Relaxed structures: Zn0.5Cd0.5Se0.8125Te0.1875/MgSe0.9375Te0.0625 on InP(001)

Each layer is strained to the substrate's lattice, and an alloy is one quasirandom cell.

Bulk Zn0.5Cd0.5Se0.8125Te0.1875, strained in its (001) plane (8 Cd, 13 Se, 3 Te and 8 Zn atoms), relaxed in r2SCAN+rVV10:
32
Lattice="8.3226 0 0 0 8.3226 0 0 0 12.0986" pbc="T T T"
Cd 4.015 0.024 0.693
Zn 0.15 0.123 0.827
Cd 4.114 4.099 0.796
Cd 0.055 4.024 0.92
Te 6.307 0.142 2.254
Se 2.01 0.039 2.421
Se 6.207 4.015 2.411
Se 2.13 4.14 2.547
Cd 6.177 6.207 3.845
Zn 2.114 6.283 3.786
Zn 2.061 2.055 3.88
Zn 6.262 2.114 3.943
Se 4.146 1.992 5.203
Se 0.014 2.088 5.309
Se 4.019 6.366 5.337
Te 0.109 6.233 5.444
Zn 4.124 0.079 6.72
Cd 4.11 4.127 6.747
Zn 0.028 0.136 6.818
Zn 0.03 4.02 6.83
Se 6.212 0.057 8.06
Se 2.104 0.161 8.179
Se 6.326 4.111 8.189
Se 1.979 4.002 8.299
Cd 2.113 6.271 9.624
Cd 6.224 6.29 9.664
Cd 6.295 2.032 9.822
Zn 2.06 2.05 9.764
Se 4.039 2.097 11.181
Se 0.157 1.982 11.328
Se 4.152 6.198 11.288
Te 0.028 6.315 11.45

A superlattice of the two layers (12 Cd, 24 Mg, 42 Se, 6 Te and 12 Zn atoms), relaxed in r2SCAN:
96
Lattice="8.3226 0 0 0 8.3226 0 0 0 36.3663" pbc="T T T"
Cd 4.042 0.014 0.697
Zn 0.135 0.001 0.751
Cd 4.136 4.114 0.809
Cd 0.041 4.165 0.861
Te 6.332 0.086 2.249
Se 1.994 0.01 2.37
Se 6.228 4.039 2.405
Se 2.111 4.155 2.509
Zn 2.048 2.048 3.829
Zn 2.114 6.281 3.78
Zn 6.275 2.105 3.894
Cd 6.166 6.195 3.891
Se 4.144 1.979 5.158
Se 0.015 2.088 5.288
Se 4.001 6.357 5.353
Te 0.118 6.227 5.452
Zn 4.121 0.084 6.719
Cd 4.103 4.098 6.738
Zn 0.028 0.14 6.807
Zn 0.03 4.012 6.835
Se 6.212 0.06 8.054
Se 2.098 0.168 8.178
Se 6.321 4.106 8.188
Se 1.976 3.997 8.307
Cd 2.098 6.275 9.629
Cd 6.226 6.291 9.664
Zn 2.056 2.048 9.778
Cd 6.299 2.03 9.829
Se 4.039 2.09 11.183
Se 0.156 1.98 11.347
Se 4.148 6.202 11.284
Te 0.021 6.336 11.47
Cd 4.015 0.021 12.8
Cd 4.107 4.101 12.888
Zn 0.151 0.135 12.973
Cd 0.053 4.033 13.027
Te 6.29 0.162 14.392
Se 6.196 4.005 14.501
Se 2.034 0.045 14.56
Se 2.132 4.137 14.648
Cd 6.149 6.193 15.932
Zn 2.131 6.269 15.915
Zn 2.094 2.073 16.019
Zn 6.22 2.141 16.084
Se 0.008 2.1 17.417
Se 4.142 2.084 17.434
Te 0.087 6.242 17.516
Se 4.027 6.257 17.484
Mg 4.133 0.019 18.96
Mg 4.116 4.161 18.951
Mg 0.001 0.147 19.074
Mg 0.016 4.031 19.094
Se 2.101 0.035 20.531
Se 6.198 0.022 20.493
Se 2.108 4.138 20.549
Se 6.191 4.151 20.484
Mg 6.193 2.088 22.006
Mg 6.23 6.245 21.981
Mg 2.078 6.252 22.002
Mg 2.113 2.081 22.053
Se 8.302 2.083 23.46
Se 4.161 6.246 23.507
Se 8.31 6.246 23.489
Se 4.167 2.082 23.559
Mg 8.317 0.023 24.972
Mg 8.318 4.143 24.968
Mg 4.161 4.177 25.026
Mg 4.162 8.311 25.029
Se 2.057 0.028 26.494
Se 6.262 0.028 26.495
Se 2.056 4.134 26.49
Se 6.263 4.135 26.492
Mg 1.979 6.24 27.938
Mg 6.352 6.241 27.933
Mg 2.085 2.083 28.049
Mg 6.242 2.082 28.044
Se 8.322 2.078 29.544
Se 0 6.241 29.543
Se 4.169 2.086 29.567
Te 4.17 6.231 29.561
Mg 8.314 4.159 31.043
Mg 0.001 8.321 31.046
Mg 4.179 0.102 31.179
Mg 4.188 4.054 31.206
Se 2.05 0.001 32.589
Se 6.294 0.007 32.621
Se 2.034 4.153 32.588
Se 6.311 4.146 32.653
Mg 2.035 2.08 34.069
Mg 6.328 2.06 34.148
Mg 2.06 6.235 34.082
Mg 6.295 6.255 34.137
Se 4.147 2.104 35.47
Se 4.154 6.193 35.533
Se 0.064 2.001 35.679
Se 0.046 6.324 35.673
